Relaxed structures from a DFT study of propane adsorbed on hydroxylated α-Al2O3(0001), with 15.3 bridging OH per nm²

They can include metastable forms and reference structures, such as a clean host or a free molecule. Learned potentials proposed many of the starting structures, and made any amorphous part.

The free adsorbate (C3H8), relaxed in r2SCAN+rVV10:
11
C3H8
C 1.267 0.006 -0.218
C -0.033 -0.432 0.443
C -1.243 0.312 -0.108
H 1.236 -0.171 -1.295
H 2.127 -0.532 0.184
H 1.441 1.074 -0.066
H -0.171 -1.508 0.303
H 0.033 -0.272 1.523
H -1.142 1.389 0.046
H -2.168 -0.009 0.372
H -1.348 0.143 -1.183

A slab (Al49C3H29O84), relaxed in r2SCAN+rVV10 with the first 35 atoms held:
165
Lattice="12.5758 0 0 -6.2879 10.891 0 0 0 28" pbc="T T F"
Al 0.001 0 5
Al 8.085 1.556 5
Al 3.594 3.112 5
Al -0.897 4.668 5
Al 7.187 6.224 5
Al 2.696 7.78 5
Al -1.796 9.335 5
O 11.002 0.59 5.137
O 1.299 1.069 5.137
O 3.871 1.453 5.137
O 6.511 2.146 5.137
O 9.383 2.625 5.137
O -0.621 3.009 5.137
O 2.019 3.702 5.137
O 4.892 4.181 5.137
O 7.464 4.565 5.137
O -2.472 5.258 5.137
O 0.401 5.737 5.137
O 2.972 6.121 5.137
O 5.612 6.814 5.137
O -4.091 7.293 5.137
O -1.519 7.677 5.137
O 1.121 8.369 5.137
O 3.994 8.848 5.137
O 6.565 9.233 5.137
O -3.37 9.925 5.137
O -0.498 10.404 5.137
O 2.074 10.789 5.137
Al 5.391 1.038 6.002
Al 0.899 2.594 6.002
Al 8.984 4.149 6.002
Al 4.492 5.705 6.002
Al 0.001 7.261 6.002
Al -4.49 8.817 6.002
Al 3.594 10.373 6.002
Al 2.696 0.519 6.281
Al 10.78 2.075 6.281
Al 6.289 3.631 6.281
Al 1.797 5.187 6.281
Al -2.694 6.743 6.281
Al 5.39 8.298 6.281
Al 0.899 9.854 6.281
O 4.275 0.066 7.281
O 6.789 0.559 7.279
O 9.598 0.933 7.279
O -0.216 1.621 7.28
O 2.298 2.115 7.277
O 5.107 2.489 7.279
O 7.869 3.177 7.281
O 10.382 3.671 7.277
O 0.615 4.045 7.278
O 3.377 4.733 7.28
O 5.891 5.227 7.278
O 8.699 5.601 7.279
O -1.115 6.289 7.279
O 1.399 6.783 7.278
O 4.208 7.156 7.279
O 6.97 7.845 7.281
O -3.092 8.338 7.278
O -0.283 8.712 7.279
O 2.479 9.401 7.281
O 4.992 9.894 7.278
O -4.775 10.268 7.279
Al -0.897 4.667 8.149
Al 8.086 1.554 8.152
Al 3.594 3.11 8.15
Al 7.187 6.222 8.151
Al 2.696 7.778 8.152
Al -1.795 9.334 8.151
Al -6.287 10.89 8.151
Al 5.388 1.038 8.612
Al 0.896 2.594 8.611
Al 8.98 4.15 8.611
Al 4.489 5.706 8.612
Al -0.002 7.262 8.611
Al -4.494 8.818 8.611
Al 3.591 10.373 8.612
O 8.361 0.121 9.465
O 11.186 0.478 9.468
O 1.113 0.964 9.466
O 3.869 1.676 9.464
O 6.695 2.034 9.469
O 9.197 2.521 9.467
O -0.624 3.232 9.461
O 2.204 3.588 9.466
O 4.706 4.076 9.466
O 7.462 4.788 9.464
O -2.289 5.146 9.467
O 0.213 5.632 9.462
O 2.97 6.344 9.463
O 5.796 6.701 9.468
O 8.298 7.188 9.466
O -1.521 7.9 9.463
O 1.304 8.257 9.469
O 3.806 8.743 9.467
O 6.563 9.456 9.464
O -3.187 9.813 9.468
O -0.684 10.3 9.467
Al 2.696 0.517 10.387
Al 10.781 2.074 10.388
Al 6.29 3.629 10.387
Al 1.797 5.184 10.384
Al -2.694 6.741 10.385
Al 5.39 8.296 10.388
Al 0.9 9.853 10.387
Al 12.554 0.019 10.722
Al 8.064 1.576 10.724
Al 3.572 3.131 10.721
Al -0.92 4.687 10.718
Al 7.164 6.244 10.722
Al 2.671 7.798 10.725
Al -1.819 9.356 10.722
O 6.939 0.443 11.611
H 4.822 0.601 11.649
O 9.606 1.101 11.57
O -0.42 1.542 11.625
O 2.447 2 11.613
H 0.333 2.157 11.64
O 5.113 2.655 11.568
O 7.663 3.098 11.629
O -2.042 3.557 11.612
O 0.623 4.209 11.557
O 3.171 4.653 11.625
O 6.041 5.11 11.611
H 3.922 5.27 11.649
O 8.707 5.767 11.568
O -1.318 6.211 11.625
O 1.544 6.665 11.609
H -0.565 6.826 11.64
O 4.214 7.321 11.568
O 6.763 7.764 11.629
O -2.943 8.222 11.61
H 7.516 8.38 11.65
O -0.277 8.878 11.568
O 2.272 9.319 11.63
O 5.141 9.778 11.61
O -4.769 10.434 11.568
O -2.219 10.877 11.629
H 8.416 3.712 11.65
H 3.026 9.933 11.652
H 7.338 0.157 12.437
H 2.849 1.711 12.436
H -1.646 3.28 12.442
H 6.439 4.824 12.436
H 1.922 6.382 12.445
H -2.545 7.937 12.436
H 5.536 9.493 12.437
H 9.775 1.365 12.474
H 5.28 2.915 12.473
H 0.781 4.476 12.461
H 8.872 6.03 12.473
H 4.381 7.574 12.475
H -0.11 9.138 12.474
H -4.603 10.696 12.473
H -0.372 5.468 13.911
H 0.046 2.964 14.004
H 2.06 4.677 14.047
H -1.466 3.411 14.808
C -0.379 3.522 14.844
C 0.031 4.991 14.812
C 1.544 5.175 14.876
H 1.819 6.233 14.851
H -0.431 5.514 15.655
H -0.031 3.038 15.76
H 1.949 4.752 15.799

A slab (Al49C3H29O84), relaxed in r2SCAN+rVV10 with the first 35 atoms held:
165
Lattice="12.5758 0 0 -6.2879 10.891 0 0 0 28" pbc="T T F"
Al 0.001 0 5
Al 8.085 1.556 5
Al 3.594 3.112 5
Al -0.897 4.668 5
Al 7.187 6.224 5
Al 2.696 7.78 5
Al -1.796 9.335 5
O 11.002 0.59 5.137
O 1.299 1.069 5.137
O 3.871 1.453 5.137
O 6.511 2.146 5.137
O 9.383 2.625 5.137
O -0.621 3.009 5.137
O 2.019 3.702 5.137
O 4.892 4.181 5.137
O 7.464 4.565 5.137
O -2.472 5.258 5.137
O 0.401 5.737 5.137
O 2.972 6.121 5.137
O 5.612 6.814 5.137
O -4.091 7.293 5.137
O -1.519 7.677 5.137
O 1.121 8.369 5.137
O 3.994 8.848 5.137
O 6.565 9.233 5.137
O -3.37 9.925 5.137
O -0.498 10.404 5.137
O 2.074 10.789 5.137
Al 5.391 1.038 6.002
Al 0.899 2.594 6.002
Al 8.984 4.149 6.002
Al 4.492 5.705 6.002
Al 0.001 7.261 6.002
Al -4.49 8.817 6.002
Al 3.594 10.373 6.002
Al 2.696 0.519 6.281
Al 10.78 2.075 6.281
Al 6.289 3.631 6.281
Al 1.797 5.187 6.281
Al -2.694 6.743 6.281
Al 5.39 8.298 6.281
Al 0.899 9.854 6.281
O 4.276 0.065 7.28
O 6.789 0.559 7.278
O 9.598 0.933 7.279
O -0.216 1.621 7.281
O 2.297 2.115 7.278
O 5.107 2.489 7.278
O 7.868 3.177 7.281
O 10.382 3.671 7.278
O 0.615 4.045 7.279
O 3.377 4.733 7.281
O 5.89 5.227 7.279
O 8.699 5.6 7.279
O -1.115 6.289 7.28
O 1.399 6.782 7.279
O 4.208 7.156 7.28
O 6.97 7.845 7.281
O -3.092 8.338 7.278
O -0.283 8.712 7.279
O 2.478 9.4 7.281
O 4.992 9.894 7.279
O -4.775 10.268 7.279
Al -0.897 4.667 8.15
Al 8.086 1.554 8.151
Al 3.595 3.11 8.15
Al 7.187 6.222 8.151
Al 2.696 7.778 8.152
Al -1.795 9.334 8.151
Al -6.287 10.889 8.151
Al 5.388 1.038 8.611
Al 0.896 2.594 8.611
Al 8.98 4.15 8.611
Al 4.489 5.706 8.612
Al -0.003 7.262 8.612
Al -4.494 8.817 8.612
Al 3.59 10.373 8.612
O 8.36 0.121 9.464
O 11.185 0.477 9.469
O 1.111 0.963 9.464
O 3.869 1.676 9.461
O 6.694 2.033 9.469
O 9.196 2.52 9.466
O -0.623 3.232 9.463
O 2.202 3.59 9.468
O 4.705 4.076 9.466
O 7.461 4.788 9.464
O -2.289 5.146 9.467
O 0.213 5.632 9.466
O 2.97 6.344 9.465
O 5.795 6.701 9.469
O 8.298 7.188 9.467
O -1.521 7.9 9.464
O 1.304 8.257 9.47
O 3.807 8.744 9.468
O 6.563 9.456 9.464
O -3.186 9.812 9.467
O -0.684 10.3 9.467
Al 2.696 0.517 10.384
Al 10.779 2.074 10.385
Al 6.289 3.629 10.387
Al 1.796 5.184 10.389
Al -2.694 6.741 10.387
Al 5.391 8.297 10.388
Al 0.899 9.852 10.388
Al 12.555 0.02 10.723
Al 8.062 1.576 10.723
Al 3.572 3.13 10.72
Al -0.922 4.688 10.719
Al 7.163 6.244 10.723
Al 2.673 7.799 10.724
Al -1.819 9.356 10.723
O 6.938 0.443 11.611
O 9.605 1.099 11.568
O -0.422 1.545 11.628
O 2.444 1.998 11.597
H 0.331 2.162 11.642
O 5.112 2.654 11.568
O 7.662 3.097 11.629
O -2.048 3.555 11.607
H 8.415 3.712 11.649
O 0.618 4.215 11.571
O 3.17 4.651 11.63
O 6.039 5.11 11.611
O 8.705 5.767 11.568
O -1.322 6.208 11.629
O 1.55 6.665 11.614
O 4.214 7.323 11.569
O 6.763 7.765 11.629
O -2.943 8.223 11.61
H 7.516 8.38 11.649
O -0.278 8.878 11.569
O 2.272 9.32 11.63
O 5.144 9.78 11.614
O -4.768 10.435 11.567
O -2.221 10.877 11.629
H 4.819 0.602 11.652
H 3.925 5.264 11.652
H -0.57 6.824 11.652
H 3.025 9.935 11.651
H 7.335 0.157 12.437
H 2.815 1.706 12.432
H -1.657 3.269 12.435
H 6.434 4.824 12.437
H 1.949 6.376 12.438
H -2.548 7.937 12.437
H 5.543 9.493 12.438
H 9.772 1.358 12.474
H 5.276 2.91 12.475
H 0.753 4.5 12.475
H 8.874 6.024 12.474
H 4.381 7.585 12.474
H -0.111 9.138 12.474
H -4.59 10.681 12.474
H 2.235 3.396 13.837
H 0.824 1.321 13.949
H -0.26 3.595 14.219
H 2.456 1.015 14.587
C 1.528 1.574 14.747
C 1.77 3.078 14.776
C 0.474 3.853 14.988
H 0.631 4.934 14.952
H 2.478 3.327 15.572
H 1.1 1.225 15.691
H 0.023 3.616 15.954

A slab (Al49C3H29O84), relaxed in r2SCAN+rVV10 with the first 35 atoms held:
165
Lattice="12.5758 0 0 -6.2879 10.891 0 0 0 28" pbc="T T F"
Al 0.001 0 5
Al 8.085 1.556 5
Al 3.594 3.112 5
Al -0.897 4.668 5
Al 7.187 6.224 5
Al 2.696 7.78 5
Al -1.796 9.335 5
O 11.002 0.59 5.137
O 1.299 1.069 5.137
O 3.871 1.453 5.137
O 6.511 2.146 5.137
O 9.383 2.625 5.137
O -0.621 3.009 5.137
O 2.019 3.702 5.137
O 4.892 4.181 5.137
O 7.464 4.565 5.137
O -2.472 5.258 5.137
O 0.401 5.737 5.137
O 2.972 6.121 5.137
O 5.612 6.814 5.137
O -4.091 7.293 5.137
O -1.519 7.677 5.137
O 1.121 8.369 5.137
O 3.994 8.848 5.137
O 6.565 9.233 5.137
O -3.37 9.925 5.137
O -0.498 10.404 5.137
O 2.074 10.789 5.137
Al 5.391 1.038 6.002
Al 0.899 2.594 6.002
Al 8.984 4.149 6.002
Al 4.492 5.705 6.002
Al 0.001 7.261 6.002
Al -4.49 8.817 6.002
Al 3.594 10.373 6.002
Al 2.696 0.519 6.281
Al 10.78 2.075 6.281
Al 6.289 3.631 6.281
Al 1.797 5.187 6.281
Al -2.694 6.743 6.281
Al 5.39 8.298 6.281
Al 0.899 9.854 6.281
O 4.275 0.066 7.281
O 6.789 0.559 7.278
O 9.597 0.933 7.279
O -0.216 1.622 7.28
O 2.297 2.115 7.278
O 5.106 2.489 7.279
O 7.868 3.177 7.281
O 10.382 3.671 7.278
O 0.615 4.045 7.279
O 3.377 4.733 7.281
O 5.89 5.226 7.278
O 8.699 5.601 7.279
O -1.115 6.289 7.281
O 1.399 6.782 7.279
O 4.208 7.156 7.279
O 6.97 7.844 7.28
O -3.092 8.338 7.278
O -0.284 8.712 7.279
O 2.478 9.401 7.28
O 4.992 9.894 7.277
O -4.775 10.268 7.278
Al -6.287 10.89 8.149
Al 8.086 1.555 8.151
Al 3.594 3.11 8.152
Al -0.897 4.666 8.151
Al 7.187 6.222 8.15
Al 2.696 7.778 8.151
Al -1.795 9.334 8.151
Al 5.387 1.038 8.612
Al 0.896 2.594 8.611
Al 8.98 4.15 8.612
Al 4.488 5.705 8.612
Al -0.003 7.261 8.612
Al -4.494 8.818 8.611
Al 3.59 10.374 8.611
O 8.36 0.121 9.464
O 11.185 0.48 9.465
O 1.112 0.965 9.465
O 3.868 1.677 9.464
O 6.694 2.034 9.469
O 9.196 2.521 9.467
O -0.623 3.232 9.464
O 2.203 3.589 9.469
O 4.705 4.076 9.467
O 7.461 4.789 9.464
O -2.289 5.145 9.469
O 0.213 5.632 9.467
O 2.97 6.344 9.464
O 5.795 6.701 9.468
O 8.299 7.188 9.466
O -1.521 7.9 9.464
O 1.303 8.257 9.468
O 3.805 8.742 9.463
O 6.562 9.456 9.46
O -3.186 9.812 9.468
O -0.685 10.3 9.467
Al 2.695 0.517 10.386
Al 10.78 2.073 10.387
Al 6.288 3.63 10.387
Al 1.797 5.185 10.387
Al -2.694 6.741 10.386
Al 5.388 8.297 10.385
Al 0.899 9.853 10.387
Al 12.554 0.019 10.719
Al 8.062 1.577 10.723
Al 3.57 3.132 10.724
Al -0.92 4.687 10.723
Al 7.165 6.244 10.721
Al 2.672 7.799 10.721
Al -1.819 9.356 10.723
O 6.938 0.443 11.611
O 9.603 1.101 11.57
O -0.423 1.538 11.631
O 2.445 1.998 11.61
O 5.112 2.656 11.569
O 7.661 3.098 11.629
O -2.044 3.554 11.611
O 0.621 4.21 11.569
O 3.169 4.653 11.63
O 6.04 5.113 11.611
O 8.705 5.768 11.569
O -1.321 6.209 11.629
O 1.547 6.666 11.611
H -0.566 6.822 11.649
O 4.212 7.326 11.572
O 6.765 7.768 11.622
O -2.94 8.222 11.616
H 7.514 8.388 11.638
O -0.277 8.879 11.569
O 2.273 9.321 11.629
O 5.131 9.78 11.593
H 3.028 9.934 11.645
O -4.768 10.432 11.56
O -2.221 10.877 11.629
H 4.82 0.601 11.651
H 0.332 2.151 11.653
H 8.414 3.713 11.65
H 3.921 5.269 11.654
H 7.338 0.156 12.435
H 2.836 1.708 12.437
H -1.645 3.269 12.437
H 6.437 4.826 12.437
H 1.945 6.381 12.436
H -2.526 7.928 12.432
H 5.485 9.506 12.441
H 9.767 1.366 12.474
H 5.279 2.914 12.474
H 0.789 4.47 12.473
H 8.872 6.03 12.473
H 4.363 7.602 12.476
H -0.112 9.142 12.474
H -4.593 10.669 12.47
H 5.919 8.133 13.979
H -4.344 9.135 14.034
H 6.228 10.682 13.992
H 4.531 9.006 14.676
C 5.592 8.778 14.803
C -4.643 9.724 14.906
C 6.443 10.044 14.857
H -4.031 10.629 14.93
H 5.698 8.199 15.724
H 6.161 10.638 15.732
H -4.399 9.139 15.796

A slab (Al49C3H29O84), relaxed in r2SCAN+rVV10 with the first 35 atoms held:
165
Lattice="12.5758 0 0 -6.2879 10.891 0 0 0 28" pbc="T T F"
Al 0.001 0 5
Al 8.085 1.556 5
Al 3.594 3.112 5
Al -0.897 4.668 5
Al 7.187 6.224 5
Al 2.696 7.78 5
Al -1.796 9.335 5
O 11.002 0.59 5.137
O 1.299 1.069 5.137
O 3.871 1.453 5.137
O 6.511 2.146 5.137
O 9.383 2.625 5.137
O -0.621 3.009 5.137
O 2.019 3.702 5.137
O 4.892 4.181 5.137
O 7.464 4.565 5.137
O -2.472 5.258 5.137
O 0.401 5.737 5.137
O 2.972 6.121 5.137
O 5.612 6.814 5.137
O -4.091 7.293 5.137
O -1.519 7.677 5.137
O 1.121 8.369 5.137
O 3.994 8.848 5.137
O 6.565 9.233 5.137
O -3.37 9.925 5.137
O -0.498 10.404 5.137
O 2.074 10.789 5.137
Al 5.391 1.038 6.002
Al 0.899 2.594 6.002
Al 8.984 4.149 6.002
Al 4.492 5.705 6.002
Al 0.001 7.261 6.002
Al -4.49 8.817 6.002
Al 3.594 10.373 6.002
Al 2.696 0.519 6.281
Al 10.78 2.075 6.281
Al 6.289 3.631 6.281
Al 1.797 5.187 6.281
Al -2.694 6.743 6.281
Al 5.39 8.299 6.281
Al 0.899 9.854 6.281
O 4.276 0.066 7.28
O 6.789 0.559 7.278
O 9.598 0.933 7.279
O -0.216 1.621 7.28
O 2.297 2.115 7.278
O 5.107 2.489 7.279
O 7.868 3.177 7.281
O 10.382 3.671 7.278
O 0.615 4.045 7.279
O 3.377 4.733 7.28
O 5.891 5.227 7.278
O 8.7 5.601 7.279
O -1.115 6.289 7.281
O 1.399 6.783 7.279
O 4.208 7.156 7.279
O 6.97 7.845 7.281
O -3.092 8.338 7.278
O -0.283 8.712 7.279
O 2.478 9.4 7.281
O 4.992 9.894 7.278
O -4.775 10.268 7.279
Al -1.795 9.335 8.15
Al 8.086 1.555 8.151
Al 3.594 3.11 8.151
Al -0.897 4.666 8.151
Al 7.188 6.222 8.151
Al 2.696 7.778 8.151
Al -6.287 10.89 8.151
Al 5.387 1.039 8.611
Al 0.896 2.594 8.611
Al 8.98 4.15 8.612
Al 4.489 5.706 8.611
Al -0.003 7.262 8.611
Al -4.494 8.818 8.611
Al 3.59 10.373 8.612
O 8.36 0.121 9.464
O 11.185 0.478 9.468
O 1.112 0.965 9.466
O 3.869 1.676 9.463
O 6.694 2.034 9.469
O 9.196 2.521 9.466
O -0.624 3.232 9.462
O 2.204 3.589 9.466
O 4.705 4.076 9.466
O 7.462 4.789 9.464
O -2.289 5.145 9.469
O 0.214 5.632 9.464
O 2.97 6.344 9.463
O 5.796 6.701 9.468
O 8.298 7.188 9.466
O -1.521 7.901 9.464
O 1.302 8.256 9.471
O 3.806 8.743 9.466
O 6.563 9.456 9.463
O -3.187 9.815 9.465
O -0.684 10.301 9.466
Al 2.695 0.518 10.386
Al 10.78 2.074 10.386
Al 6.289 3.629 10.387
Al 1.798 5.184 10.384
Al -2.694 6.741 10.39
Al 5.391 8.297 10.387
Al 0.899 9.853 10.388
Al 12.553 0.02 10.722
Al 8.063 1.577 10.723
Al 3.571 3.132 10.722
Al -0.918 4.687 10.721
Al 7.163 6.244 10.722
Al 2.673 7.799 10.723
Al -1.821 9.356 10.718
O 6.941 0.443 11.614
H 4.819 0.602 11.649
O 9.604 1.1 11.568
O -0.423 1.542 11.628
O 2.446 1.999 11.609
H 0.331 2.157 11.648
O 5.113 2.654 11.567
O 7.661 3.098 11.629
O -2.042 3.555 11.613
O 0.624 4.21 11.563
O 3.171 4.653 11.628
O 6.039 5.111 11.61
H 3.925 5.267 11.648
O 8.704 5.768 11.572
O -1.321 6.208 11.625
O 1.552 6.663 11.61
H -0.572 6.827 11.646
O 4.214 7.322 11.568
O 6.763 7.765 11.628
O -2.948 8.226 11.604
H 7.517 8.38 11.647
O -0.282 8.885 11.575
O 2.272 9.319 11.629
O 5.141 9.778 11.61
O -4.769 10.435 11.567
O -2.22 10.876 11.629
H 8.414 3.713 11.653
H 3.026 9.933 11.651
H 7.348 0.156 12.435
H 2.84 1.715 12.437
H -1.639 3.261 12.434
H 6.435 4.826 12.437
H 1.954 6.363 12.428
H -2.57 7.968 12.448
H 5.537 9.493 12.436
H 9.772 1.36 12.473
H 5.281 2.911 12.473
H 0.794 4.46 12.471
H 8.861 6.042 12.475
H 4.381 7.581 12.474
H -0.144 9.194 12.47
H -4.602 10.693 12.473
H 0.298 7.42 13.696
H -0.476 5.083 14.115
H -2.127 6.924 14.187
H 1.198 5.316 14.663
C -0.042 7.113 14.688
H -1.672 8.568 14.68
C 0.158 5.61 14.834
C -1.502 7.505 14.872
H 0.58 7.646 15.414
H -0.118 5.264 15.834
H -1.849 7.293 15.887
